Relaxed point defects in La3Ga5O12 (Ia-3d)

Each is one defect in a periodic cell, named by the atoms that it adds and removes. Nearby atoms may have rearranged, and its site needn't be the most stable one. Unless it was free, the lattice is the bulk crystal's, which may come from another functional.

One interstitial C atom (CGa20La12O48), loosely relaxed in r2SCAN:
81
Lattice="6.3306 6.3306 -6.3306 6.3306 6.3306 6.3306 6.3306 -6.3306 -6.3306" pbc="T T T"
O 12.269 0.624 -10.812
Ga 11.074 -0.025 -9.549
Ga 9.568 3.092 -9.493
O 13.988 2.525 -9.108
O 9.918 1.263 -8.851
Ga 12.713 3.164 -7.911
O 8.87 3.534 -7.633
O 8.21 -0.379 -6.964
O 6.949 -4.468 -6.751
O 13.313 4.514 -6.751
O 12.028 1.931 -6.702
Ga 9.474 4.749 -6.365
Ga 9.499 -1.578 -6.33
Ga 6.336 -0.002 -6.322
La 9.518 1.576 -6.296
La 15.808 4.717 -6.294
O 6.973 1.869 -5.921
O 10.798 -0.398 -5.679
O 8.199 5.943 -5.73
O 14.524 6.723 -5.689
O 15.136 2.713 -5.051
O 8.866 -2.767 -5.041
O 10.056 3.591 -5.023
La 6.34 -3.171 -4.757
La 12.461 3.464 -4.764
Ga 6.31 3.158 -4.749
O 6.743 -0.651 -4.468
O 12.251 5.821 -4.445
O 12.74 1.277 -4.069
O 9.079 1.292 -3.791
O 16.199 5.018 -3.818
O 9.893 7.647 -3.811
O 5.002 2.526 -3.579
O 7.6 3.804 -3.557
O 13.965 8.84 -3.556
La 4.799 -0.009 -3.175
Ga 7.899 -0.008 -3.17
Ga 15.77 3.121 -3.184
La 7.934 6.328 -3.205
Ga 9.443 3.179 -3.13
La 14.25 6.34 -3.135
Ga 11.06 6.385 -3.119
La 10.982 0.007 -3.044
O 5.098 -2.572 -2.77
O 13.911 3.812 -2.797
O 11.236 2.607 -2.684
O 9.072 -1.302 -2.513
O 2.809 1.233 -2.483
O 9.89 5.057 -2.538
O 6.733 0.66 -1.88
O 5.927 5.691 -1.909
O 12.268 6.979 -1.844
La 6.302 3.164 -1.591
Ga 12.627 3.161 -1.596
La 12.669 9.482 -1.58
O 8.807 2.762 -1.28
O 3.763 3.564 -1.316
O 10.157 9.121 -1.296
O 8.302 6.713 -0.797
O 4.473 -0.418 -0.636
O 10.773 0.364 -0.632
O 12.037 4.47 -0.384
Ga 6.329 6.323 -0.14
Ga 6.342 0.055 -0.02
La 3.172 1.586 -0.009
Ga 9.479 1.572 -0.01
La 9.495 4.735 0.003
Ga 9.513 7.901 -0.031
O 7 4.368 0.349
O 5.665 1.875 0.375
O 12.026 10.791 0.394
O 10.796 6.722 0.646
O 10.168 2.715 1.276
Ga 6.341 3.141 1.577
C 7.079 6.74 1.655
O 9.282 4.898 2.572
O 5.049 3.81 2.766
Ga 3.177 3.165 3.157
Ga 8.076 6.128 3.252
O 6.735 5.66 4.453
Ga 6.333 6.327 6.323

One interstitial C atom (CGa20La12O48, charge -2), loosely relaxed in r2SCAN:
81
Lattice="6.3306 6.3306 -6.3306 6.3306 6.3306 6.3306 6.3306 -6.3306 -6.3306" pbc="T T T"
O 12.259 0.625 -10.8
Ga 11.084 -0.029 -9.511
Ga 9.57 3.085 -9.488
O 13.981 2.541 -9.118
O 9.915 1.266 -8.852
Ga 12.712 3.164 -7.906
O 8.871 3.515 -7.621
O 8.16 -0.376 -6.989
O 13.334 4.527 -6.78
O 6.953 -4.448 -6.736
O 12.007 1.933 -6.728
Ga 9.431 -1.595 -6.368
Ga 9.464 4.746 -6.364
La 9.523 1.565 -6.281
La 15.832 4.738 -6.342
O 6.957 1.864 -5.924
O 10.71 -0.427 -5.757
O 8.207 5.944 -5.695
O 14.537 6.742 -5.705
O 8.841 -2.784 -5.061
O 15.161 2.816 -5.039
O 10.05 3.599 -5.026
La 6.342 -3.165 -4.757
La 12.491 3.437 -4.775
Ga 6.302 3.145 -4.744
O 6.753 -0.633 -4.456
O 12.254 5.853 -4.445
O 12.757 1.419 -4.035
O 9.1 1.306 -3.814
O 16.212 5.033 -3.803
O 9.878 7.652 -3.82
O 5.001 2.51 -3.578
O 7.595 3.795 -3.559
O 13.969 8.836 -3.551
La 4.781 -0.007 -3.162
Ga 7.959 -0.008 -3.17
La 11.182 0.01 -3.197
Ga 15.752 3.109 -3.178
La 7.924 6.326 -3.194
Ga 9.505 9.496 -3.159
Ga 9.455 3.173 -3.126
La 14.25 6.338 -3.147
Ga 11.049 6.396 -3.124
O 5.103 -2.573 -2.77
O 13.929 3.858 -2.751
O 11.224 2.678 -2.638
O 9.122 -1.309 -2.54
O 2.807 1.218 -2.477
O 9.881 5.071 -2.547
O 6.752 0.649 -1.889
O 5.932 5.685 -1.871
O 12.257 6.987 -1.851
La 6.308 3.151 -1.6
Ga 12.628 3.178 -1.592
La 12.663 9.494 -1.571
O 8.804 2.765 -1.289
O 3.753 3.548 -1.326
O 10.132 9.097 -1.265
O 8.312 6.725 -0.889
O 4.472 -0.426 -0.633
O 10.803 0.375 -0.64
O 12.025 4.483 -0.363
Ga 6.353 6.317 -0.059
Ga 6.352 0.05 -0.024
La 3.156 1.574 -0.02
Ga 9.512 1.581 -0.041
La 9.457 4.759 0.022
Ga 12.637 6.339 0.008
Ga 9.419 7.891 0.041
O 7.055 4.285 0.301
O 5.659 1.866 0.369
O 12.012 10.777 0.421
O 10.774 6.73 0.666
O 10.17 2.719 1.269
Ga 6.356 3.145 1.574
C 6.99 6.61 1.713
O 9.304 4.872 2.59
O 5.048 3.74 2.765
Ga 8.017 6.108 3.175
O 6.799 5.624 4.566
Ga 6.332 6.328 6.326

One interstitial C atom (CGa20La12O48, charge -1, atomic moments summing to 0.6 μB), loosely relaxed in r2SCAN:
81
Lattice="6.3306 6.3306 -6.3306 6.3306 6.3306 6.3306 6.3306 -6.3306 -6.3306" pbc="T T T"
O 12.264 0.622 -10.805
Ga 11.08 -0.025 -9.523
Ga 9.567 3.095 -9.491
O 13.985 2.535 -9.109
O 9.914 1.27 -8.855
Ga 12.707 3.163 -7.908
O 8.871 3.523 -7.623
O 8.184 -0.379 -6.98
O 13.328 4.523 -6.773
O 6.948 -4.458 -6.746
O 12.012 1.933 -6.715
Ga 9.457 -1.593 -6.352
Ga 9.467 4.747 -6.358
Ga 6.323 0.003 -6.323
La 9.523 1.567 -6.292
La 15.819 4.728 -6.319
Ga 6.333 6.324 -6.334
O 6.967 1.865 -5.922
O 10.742 -0.423 -5.713
O 8.201 5.943 -5.703
O 14.533 6.734 -5.699
O 8.849 -2.782 -5.053
O 15.163 2.765 -5.053
O 10.055 3.593 -5.023
La 6.343 -3.171 -4.759
La 12.483 3.46 -4.776
Ga 6.308 3.152 -4.748
O 6.75 -0.642 -4.462
O 12.253 5.845 -4.447
O 12.738 1.383 -4.034
O 9.104 1.294 -3.797
O 16.21 5.028 -3.811
O 9.884 7.654 -3.816
O 5.003 2.515 -3.58
O 7.599 3.799 -3.557
O 13.967 8.836 -3.554
La 4.787 -0.011 -3.167
Ga 7.935 -0.008 -3.172
Ga 15.761 3.112 -3.189
La 7.929 6.336 -3.186
La 11.095 0.002 -3.124
Ga 9.45 3.177 -3.127
La 14.252 6.337 -3.143
Ga 11.056 6.397 -3.124
O 5.099 -2.573 -2.774
O 13.925 3.842 -2.776
O 11.225 2.656 -2.657
O 9.105 -1.305 -2.531
O 2.803 1.215 -2.492
O 9.882 5.073 -2.543
O 6.745 0.654 -1.888
O 5.929 5.694 -1.878
O 12.264 6.984 -1.848
La 6.304 3.157 -1.599
Ga 12.63 3.172 -1.599
La 12.67 9.484 -1.576
O 8.805 2.763 -1.285
O 3.755 3.55 -1.324
O 10.153 9.112 -1.291
O 8.304 6.717 -0.816
O 4.47 -0.424 -0.633
O 10.789 0.371 -0.645
O 12.035 4.477 -0.372
Ga 6.331 6.311 -0.079
Ga 6.348 0.053 -0.026
La 3.156 1.575 -0.02
Ga 9.498 1.577 -0.028
La 9.485 4.74 0.004
Ga 9.482 7.904 -0.008
O 7.034 4.314 0.321
O 5.659 1.866 0.367
O 12.015 10.782 0.408
O 10.784 6.724 0.656
O 10.17 2.719 1.271
Ga 6.351 3.133 1.572
C 7.001 6.669 1.71
O 9.286 4.89 2.576
O 5.054 3.779 2.76
Ga 3.178 3.171 3.156
Ga 8.03 6.114 3.217
O 6.764 5.63 4.523

One interstitial C atom (CGa20La12O48, charge +1, atomic moments summing to 0.6 μB), loosely relaxed in r2SCAN:
81
Lattice="6.3306 6.3306 -6.3306 6.3306 6.3306 6.3306 6.3306 -6.3306 -6.3306" pbc="T T T"
O 12.239 0.627 -10.834
Ga 11.029 -0.014 -9.582
Ga 9.521 3.15 -9.491
Ga 15.802 3.181 -9.47
Ga 9.522 -3.133 -9.26
O 13.967 2.527 -9.112
O 9.86 1.266 -8.91
Ga 12.674 3.195 -7.952
O 8.85 3.545 -7.622
O 8.173 -0.399 -6.983
O 11.892 1.938 -6.864
O 6.986 -4.474 -6.753
O 13.365 4.456 -6.731
Ga 12.526 0.018 -6.559
Ga 9.485 4.751 -6.355
Ga 9.448 -1.553 -6.271
La 9.444 1.579 -6.334
La 15.845 4.751 -6.316
O 6.925 1.865 -5.928
O 10.76 -0.366 -5.705
O 8.214 5.95 -5.716
O 14.543 6.701 -5.686
O 8.849 -2.756 -4.996
O 14.789 2.168 -4.969
O 10.046 3.571 -5.018
La 6.336 -3.177 -4.779
O 12.846 0.862 -4.847
Ga 6.297 3.171 -4.756
La 12.421 3.353 -4.798
O 6.769 -0.638 -4.476
O 12.235 5.744 -4.442
O 9.126 1.285 -3.794
O 16.167 4.964 -3.835
O 9.882 7.631 -3.718
O 4.957 2.573 -3.6
O 7.595 3.773 -3.554
O 13.952 8.871 -3.564
La 4.829 -0.018 -3.179
Ga 7.947 -0.01 -3.166
La 11.111 -0.006 -3.189
La 7.894 6.287 -3.221
La 14.217 6.339 -3.157
Ga 9.462 3.143 -3.133
Ga 11.054 6.327 -3.109
O 5.066 -2.516 -2.82
O 11.354 2.516 -2.775
O 13.978 3.774 -2.805
O 9.142 -1.283 -2.508
O 9.879 5.01 -2.518
O 3.065 1.323 -2.22
O 5.87 5.653 -1.972
O 6.756 0.639 -1.877
O 12.252 6.984 -1.854
La 6.318 3.148 -1.581
Ga 12.672 3.141 -1.606
La 12.673 9.493 -1.582
O 8.83 2.757 -1.282
O 3.848 3.627 -1.188
O 10.083 9.109 -1.216
O 8.14 6.636 -0.774
O 10.767 0.354 -0.656
O 4.522 -0.463 -0.601
O 12.027 4.44 -0.419
Ga 9.459 7.767 -0.148
Ga 6.362 0.012 -0.016
Ga 12.665 0.015 -0.016
Ga 9.494 1.563 -0.012
La 9.44 4.701 0.047
Ga 12.645 6.307 -0.013
La 3.267 1.586 0.129
O 5.734 1.868 0.407
O 6.912 4.498 0.382
O 12.026 10.805 0.38
O 10.756 6.676 0.602
O 10.129 2.745 1.282
Ga 6.334 3.195 1.589
C 7.7 7.511 2.025
O 9.165 5.008 2.64
O 5.024 3.795 2.791
Ga 8.159 6.368 3.474
O 6.754 5.709 4.458

One interstitial C atom (CGa20La12O48, charge +3, atomic moments summing to 0.7 μB), loosely relaxed in r2SCAN:
81
Lattice="6.3306 6.3306 -6.3306 6.3306 6.3306 6.3306 6.3306 -6.3306 -6.3306" pbc="T T T"
O 12.238 0.66 -10.831
Ga 11.043 0.063 -9.562
Ga 9.587 -2.872 -9.313
O 13.962 2.514 -9.107
O 9.868 1.309 -8.846
Ga 12.687 3.154 -7.921
O 8.773 3.697 -7.665
O 8.206 -0.391 -6.969
O 7.012 -4.508 -6.79
O 12.031 1.874 -6.694
O 13.326 4.473 -6.739
Ga 12.572 -0.016 -6.549
La 15.805 4.758 -6.363
Ga 9.487 -1.542 -6.264
La 9.428 1.601 -6.343
Ga 9.501 4.804 -6.298
Ga 18.93 6.312 -6.308
O 6.923 1.84 -5.902
O 10.821 -0.335 -5.69
O 8.173 5.94 -5.655
O 14.514 6.72 -5.7
O 14.94 2.362 -5.084
O 8.842 -2.743 -5.015
O 10.053 3.573 -5.044
La 6.335 -3.187 -4.774
La 12.409 3.409 -4.791
Ga 6.277 3.149 -4.726
O 6.707 -0.646 -4.454
O 12.22 5.76 -4.462
O 13.423 0.863 -4.381
O 16.169 5.096 -3.862
O 9.131 1.282 -3.825
O 9.859 7.624 -3.778
O 7.592 3.747 -3.551
O 4.912 2.58 -3.527
O 13.934 8.878 -3.54
Ga 9.451 -3.128 -3.178
La 4.785 -0.018 -3.215
Ga 7.936 0.004 -3.184
La 11.144 0 -3.19
La 7.872 6.263 -3.215
La 14.192 6.402 -3.18
Ga 15.877 9.417 -3.238
Ga 9.451 3.121 -3.137
Ga 11.029 6.321 -3.136
O 13.978 3.8 -2.862
O 5.047 -2.552 -2.767
O 11.369 2.509 -2.796
O 9.139 -1.262 -2.528
O 9.869 4.996 -2.541
O 5.843 5.65 -1.965
O 6.719 0.654 -1.912
O 12.218 6.946 -1.852
La 6.344 3.146 -1.569
Ga 12.69 3.136 -1.616
La 12.535 9.403 -1.548
O 8.828 2.747 -1.291
O 10.066 9.111 -1.287
O 3.778 3.545 -1.2
O 10.752 0.352 -0.665
O 8.139 6.628 -0.742
O 4.512 -0.373 -0.596
O 12.044 4.427 -0.423
Ga 9.502 7.747 -0.258
Ga 6.358 0.055 -0.034
Ga 9.487 1.551 -0.03
La 9.476 4.688 0.016
Ga 12.655 6.281 -0.006
La 3.203 1.584 0.145
O 5.708 1.901 0.408
O 6.907 4.535 0.401
O 11.951 10.761 0.439
O 10.749 6.696 0.6
O 10.151 2.705 1.262
Ga 6.32 3.213 1.601
C 8.17 7.818 2.159
O 9.136 4.93 2.514
O 4.996 3.799 2.773
O 8.839 7.738 3.246
Ga 8.312 5.549 4.063
O 6.565 5.552 4.53

One interstitial B atom (BGa20La12O48, charge +3), loosely relaxed in r2SCAN:
81
Lattice="6.3306 6.3306 -6.3306 6.3306 6.3306 6.3306 6.3306 -6.3306 -6.3306" pbc="T T T"
O 11.945 1.017 -10.382
B 10.882 1.933 -9.967
Ga 11.07 -0.344 -9.311
O 11.311 3.24 -9.266
O 14.033 2.546 -9.124
O 9.991 1.245 -9.031
Ga 12.718 3.041 -7.922
O 8.837 3.589 -7.575
O 8.239 -0.369 -6.991
O 13.247 4.426 -6.805
O 6.961 -4.454 -6.702
O 12.032 1.806 -6.741
Ga 9.562 -1.552 -6.374
Ga 12.652 6.297 -6.354
La 9.493 1.604 -6.252
La 15.816 4.727 -6.336
Ga 9.488 4.788 -6.278
O 6.98 1.89 -5.921
O 10.824 -0.374 -5.698
O 8.169 5.999 -5.667
O 14.53 6.688 -5.702
O 8.97 -2.742 -5.059
O 15.183 2.752 -5.036
O 10.13 3.586 -5.024
La 6.65 -2.959 -4.836
La 12.657 3.171 -4.762
Ga 6.387 3.197 -4.722
O 6.757 -0.599 -4.459
O 13.067 0.672 -4.465
O 12.258 5.683 -4.479
O 9.114 1.311 -3.79
O 16.18 4.968 -3.81
O 9.901 7.627 -3.807
O 5.07 2.558 -3.551
O 7.668 3.817 -3.521
O 13.919 8.888 -3.518
La 11.088 -0.009 -3.189
La 4.787 0.165 -3.23
Ga 15.8 3.148 -3.161
Ga 11.075 6.325 -3.177
La 14.194 6.317 -3.201
La 7.93 6.365 -3.159
Ga 7.949 0.012 -3.139
Ga 9.523 3.18 -3.149
Ga 9.554 9.494 -3.143
O 11.362 2.522 -2.778
O 13.942 3.804 -2.767
O 9.122 -1.29 -2.517
O 2.784 1.329 -2.507
O 9.88 5.057 -2.506
O 6.736 0.637 -1.871
O 12.271 6.974 -1.889
O 6.03 5.579 -1.809
Ga 12.641 3.161 -1.601
La 6.423 3.125 -1.535
La 12.583 9.47 -1.528
O 3.853 3.594 -1.327
O 10.151 9.096 -1.27
O 8.948 2.761 -1.21
O 4.451 -0.426 -0.698
O 10.859 0.377 -0.597
O 8.237 6.697 -0.64
O 12.034 4.476 -0.404
Ga 9.523 1.51 0.019
La 3.248 1.591 -0.011
La 9.54 4.76 -0.014
Ga 12.676 6.371 -0.036
Ga 9.504 7.906 0.012
Ga 6.38 6.305 0.05
O 5.704 1.85 0.412
O 7.021 4.446 0.455
O 12.08 10.88 0.468
O 10.823 6.735 0.628
O 10.16 2.55 1.523
Ga 6.289 3.17 1.592
O 9.154 5.137 2.507
O 5.038 3.807 2.798
Ga 7.926 6.423 3.14
Ga 9.183 3.449 3.255
O 6.784 5.662 4.393
Ga 6.412 6.316 6.154

One interstitial B atom (BGa20La12O48, charge +1), loosely relaxed in r2SCAN:
81
Lattice="6.3306 6.3306 -6.3306 6.3306 6.3306 6.3306 6.3306 -6.3306 -6.3306" pbc="T T T"
O 12.324 0.639 -10.81
Ga 9.506 -3.142 -9.466
Ga 11.214 -0.079 -9.515
O 14.201 2.452 -9.149
O 10.265 1.517 -8.868
B 11.21 2.563 -8.819
Ga 12.933 2.793 -7.823
O 8.768 3.529 -7.669
O 8.248 -0.367 -7.006
O 13.352 4.32 -6.781
O 6.974 -4.444 -6.715
O 12.062 1.742 -6.461
Ga 9.51 -1.593 -6.357
Ga 9.469 4.721 -6.39
Ga 12.664 6.254 -6.39
Ga 6.36 -0.017 -6.338
La 15.833 4.732 -6.346
Ga 6.341 6.327 -6.325
La 9.501 1.567 -6.233
O 6.977 1.841 -5.911
O 10.78 -0.445 -5.655
O 8.225 5.937 -5.715
O 14.508 6.689 -5.738
O 8.875 -2.784 -5.069
O 10.116 3.568 -5.058
O 15.23 2.781 -4.991
La 6.45 -3.161 -4.761
Ga 6.347 3.156 -4.746
La 12.674 3.177 -4.716
O 12.34 5.679 -4.479
O 6.731 -0.682 -4.448
O 13.027 0.655 -4.376
O 10.001 7.594 -3.857
O 9.09 1.279 -3.809
O 16.231 5.111 -3.757
O 5.044 2.532 -3.563
O 7.643 3.804 -3.582
O 13.846 8.81 -3.595
Ga 7.923 -0.042 -3.158
La 4.725 0.059 -3.211
Ga 9.5 3.16 -3.184
La 7.995 6.305 -3.202
Ga 11.139 6.306 -3.191
La 14.264 6.347 -3.192
La 11.083 0.016 -3.133
O 4.563 -2.547 -2.961
O 11.364 2.545 -2.75
O 13.978 3.842 -2.743
O 9.131 -1.307 -2.526
O 2.787 1.329 -2.485
O 9.939 5.028 -2.547
O 6.712 0.595 -1.894
O 6.017 5.681 -1.857
O 12.311 6.93 -1.88
La 6.352 3.154 -1.602
Ga 12.675 3.178 -1.578
La 12.622 9.47 -1.531
O 8.836 2.763 -1.357
O 3.838 3.568 -1.31
O 10.185 9.081 -1.257
O 4.475 -0.463 -0.691
O 10.786 0.397 -0.619
O 8.213 6.756 -0.613
O 12.059 4.454 -0.365
Ga 9.45 1.573 -0.058
La 9.536 4.757 -0.084
La 3.208 1.564 -0.014
Ga 9.526 7.913 0.046
Ga 6.349 6.266 0.099
O 5.684 1.834 0.343
O 6.966 4.426 0.406
O 12.022 10.787 0.422
O 10.829 6.717 0.637
O 9.953 2.796 1.234
Ga 6.231 3.14 1.533
O 8.958 5.213 2.401
O 5.039 3.803 2.778
Ga 9.086 3.435 2.931
Ga 3.257 3.149 3.145
Ga 7.864 6.44 3.244
O 6.723 5.687 4.506

One interstitial B atom (BGa20La12O48, charge +2, atomic moments summing to 0.7 μB), loosely relaxed in r2SCAN:
81
Lattice="6.3306 6.3306 -6.3306 6.3306 6.3306 6.3306 6.3306 -6.3306 -6.3306" pbc="T T T"
O 12.291 0.608 -10.8
Ga 11.188 -0.189 -9.543
O 14.057 2.523 -9.159
O 11.336 3.301 -8.871
O 10.219 1.247 -8.674
Ga 13.284 4.007 -8.335
B 11.214 2.135 -8.158
O 8.875 3.47 -7.653
O 8.174 -0.42 -7.016
O 11.848 1.856 -6.992
O 6.978 -4.454 -6.753
O 13.426 4.534 -6.605
Ga 9.492 -1.598 -6.378
Ga 9.526 4.718 -6.383
La 15.909 4.77 -6.27
La 9.267 1.526 -6.111
O 6.899 1.869 -5.925
O 10.761 -0.386 -5.709
O 8.232 5.915 -5.746
O 14.571 6.769 -5.653
O 8.877 -2.777 -5.071
O 10.134 3.543 -5.052
O 15.189 2.768 -5.042
La 12.641 3.126 -4.861
La 6.339 -3.214 -4.822
Ga 6.332 3.193 -4.735
O 6.7 -0.598 -4.541
O 13.014 0.64 -4.519
O 12.306 5.68 -4.452
O 16.208 5.033 -3.796
O 9.944 7.598 -3.845
O 9.072 1.275 -3.744
O 5.031 2.545 -3.566
O 7.653 3.793 -3.571
O 13.938 8.825 -3.551
Ga 7.862 -0.014 -3.174
La 4.76 0.125 -3.222
Ga 15.788 3.15 -3.168
La 7.957 6.347 -3.178
Ga 11.103 6.306 -3.182
La 14.246 6.308 -3.162
La 11.063 -0.013 -3.148
Ga 9.525 3.188 -3.148
O 11.369 2.51 -2.828
O 13.925 3.801 -2.842
O 2.752 1.305 -2.551
O 9.029 -1.334 -2.481
O 9.904 5.043 -2.527
O 6.727 0.688 -1.861
O 6.001 5.602 -1.875
O 12.273 6.962 -1.885
La 6.372 3.143 -1.581
Ga 12.654 3.154 -1.64
La 12.617 9.48 -1.573
O 8.9 2.786 -1.285
O 3.803 3.552 -1.332
O 10.137 9.108 -1.302
O 4.506 -0.443 -0.693
O 10.822 0.423 -0.637
O 8.142 6.733 -0.634
O 11.998 4.421 -0.423
Ga 12.603 6.296 -0.056
Ga 0.047 -0.002 -0.036
Ga 6.358 0.038 0.036
La 3.184 1.566 -0.027
Ga 9.523 1.602 0.01
La 9.49 4.766 -0.028
Ga 6.299 6.234 -0.007
Ga 9.457 7.924 -0.028
O 5.687 1.855 0.4
O 6.98 4.426 0.427
O 12.05 10.808 0.396
O 10.757 6.729 0.6
O 10.113 2.791 1.364
Ga 6.304 3.14 1.581
O 9.136 5.09 2.538
O 5.036 3.805 2.766
Ga 3.232 3.112 3.105
Ga 9.314 3.286 3.085
Ga 7.89 6.374 3.129
O 6.731 5.688 4.418

One interstitial S atom (Ga20La12O48S, charge -2), loosely relaxed in r2SCAN:
81
Lattice="6.3306 6.3306 -6.3306 6.3306 6.3306 6.3306 6.3306 -6.3306 -6.3306" pbc="T T T"
O 12.323 0.429 -10.835
Ga 11.145 -0.289 -9.445
O 13.991 2.519 -9.15
S 10.645 1.901 -9.074
O 9.906 -0.335 -8.018
Ga 12.728 3.196 -7.904
O 8.764 3.65 -7.681
O 7.998 -0.38 -6.799
O 6.932 -4.439 -6.692
O 13.379 4.473 -6.656
O 12.178 1.89 -6.647
Ga 9.55 -1.495 -6.535
La 9.496 1.522 -6.392
Ga 9.515 4.753 -6.382
La 15.822 4.782 -6.365
Ga 12.699 6.338 -6.321
O 6.965 1.936 -5.973
O 8.231 5.936 -5.75
O 14.558 6.785 -5.686
O 10.859 -0.406 -5.602
O 8.884 -2.696 -5.127
O 10.164 3.542 -5.11
O 15.176 2.745 -5.039
Ga 6.353 3.219 -4.793
La 6.251 -3.094 -4.695
La 12.697 3.187 -4.727
O 6.678 -0.538 -4.481
O 13.065 0.662 -4.451
O 12.351 5.7 -4.448
O 16.244 4.918 -4.005
O 9.101 1.3 -3.854
O 9.94 7.664 -3.852
O 5.088 2.564 -3.597
O 7.664 3.823 -3.634
O 13.867 8.859 -3.594
Ga 9.508 3.174 -3.255
Ga 9.473 -3.117 -3.249
Ga 7.893 0.008 -3.207
La 11.066 0.017 -3.199
La 4.768 0.091 -3.157
Ga 3.195 3.156 -3.19
La 7.949 6.36 -3.237
Ga 11.129 6.37 -3.229
La 14.349 6.304 -3.043
O 11.379 2.549 -2.783
O 5.481 -1.995 -2.682
O 13.984 3.826 -2.715
O 9.08 -1.278 -2.577
O 9.933 5.058 -2.633
O 2.737 1.331 -2.515
O 6.788 0.674 -1.853
O 6.184 5.569 -1.875
O 12.261 6.994 -1.897
La 6.394 3.139 -1.601
Ga 12.653 3.182 -1.558
La 12.604 9.492 -1.591
O 8.864 2.791 -1.409
O 3.888 3.427 -1.334
O 10.105 9.131 -1.334
O 10.774 0.429 -0.676
O 8.226 6.759 -0.669
O 4.487 -0.354 -0.586
O 11.966 4.466 -0.403
La 9.527 4.811 -0.161
Ga 9.476 1.625 -0.081
La 3.149 1.626 -0.003
Ga 6.363 6.322 0.007
Ga 12.603 6.385 0.027
Ga 9.483 7.956 -0.032
O 12.01 10.787 0.32
O 5.695 1.874 0.381
O 7.008 4.452 0.415
O 10.781 6.783 0.606
O 10.018 2.94 1.106
Ga 6.255 3.189 1.543
O 9.077 5.157 2.459
O 5.013 3.828 2.76
Ga 9.19 3.391 2.985
Ga 7.886 6.403 3.182
O 6.707 5.723 4.445
Ga 6.334 6.331 6.313

One interstitial S atom (Ga20La12O48S), loosely relaxed in r2SCAN:
81
Lattice="6.3306 6.3306 -6.3306 6.3306 6.3306 6.3306 6.3306 -6.3306 -6.3306" pbc="T T T"
Ga 12.619 -0.037 -12.59
O 12.273 0.673 -10.795
Ga 9.582 3.086 -9.572
Ga 11.067 0.072 -9.535
O 13.987 2.538 -9.157
O 9.874 1.334 -8.847
Ga 12.7 3.214 -7.985
O 8.825 3.866 -7.705
O 8.154 -0.361 -7.027
O 11.936 1.941 -6.904
O 6.965 -4.508 -6.753
O 13.346 4.477 -6.769
Ga 12.536 0.006 -6.542
Ga 9.409 -1.594 -6.419
La 15.816 4.792 -6.404
La 9.488 1.596 -6.334
Ga 9.555 4.788 -6.232
O 10.686 -0.401 -5.856
O 6.97 1.861 -5.912
O 14.513 6.752 -5.704
O 8.211 5.939 -5.647
O 8.844 -2.759 -5.083
O 15.318 2.928 -5.074
O 10.121 3.535 -5.025
La 6.353 -3.158 -4.814
O 12.568 0.78 -4.826
La 12.612 3.254 -4.809
Ga 6.314 3.144 -4.714
O 6.758 -0.638 -4.502
O 12.26 5.698 -4.447
O 9.141 1.29 -3.81
O 16.205 5.155 -3.837
O 9.91 7.626 -3.795
O 4.985 2.519 -3.529
O 7.619 3.771 -3.545
O 13.933 8.882 -3.516
Ga 9.488 -3.146 -3.205
La 4.77 -0.009 -3.192
Ga 7.938 0.006 -3.208
Ga 15.874 3.356 -3.224
La 7.928 6.35 -3.176
Ga 11.058 6.305 -3.158
La 14.209 6.371 -3.187
La 11.142 0.004 -3.136
Ga 9.489 3.15 -3.143
O 5.09 -2.521 -2.845
O 11.351 2.576 -2.79
O 13.997 3.863 -2.783
O 9.124 -1.283 -2.573
O 9.855 5.037 -2.53
O 2.868 0.857 -2.159
O 5.907 5.661 -1.966
O 6.748 0.642 -1.908
O 12.23 6.938 -1.866
La 6.329 3.141 -1.579
Ga 12.704 3.116 -1.632
La 12.511 9.379 -1.53
O 3.757 3.54 -1.359
O 8.834 2.786 -1.293
O 10.089 9.084 -1.318
O 10.788 0.417 -0.65
O 8.15 6.76 -0.655
O 4.558 -0.443 -0.552
O 12.03 4.435 -0.438
Ga 6.358 0.015 -0.017
La 3.215 1.571 0.039
Ga 9.484 1.584 -0.039
La 9.454 4.76 0.025
Ga 12.649 6.292 -0.019
Ga 9.454 7.927 0.027
O 5.726 1.889 0.4
O 6.931 4.498 0.375
O 11.938 10.755 0.505
O 10.774 6.729 0.617
O 10.168 2.712 1.246
Ga 6.341 3.198 1.59
O 9.214 4.844 2.496
S 7.579 7.28 2.518
O 5.019 3.812 2.749
Ga 8.192 5.57 3.884
O 6.55 5.422 4.678
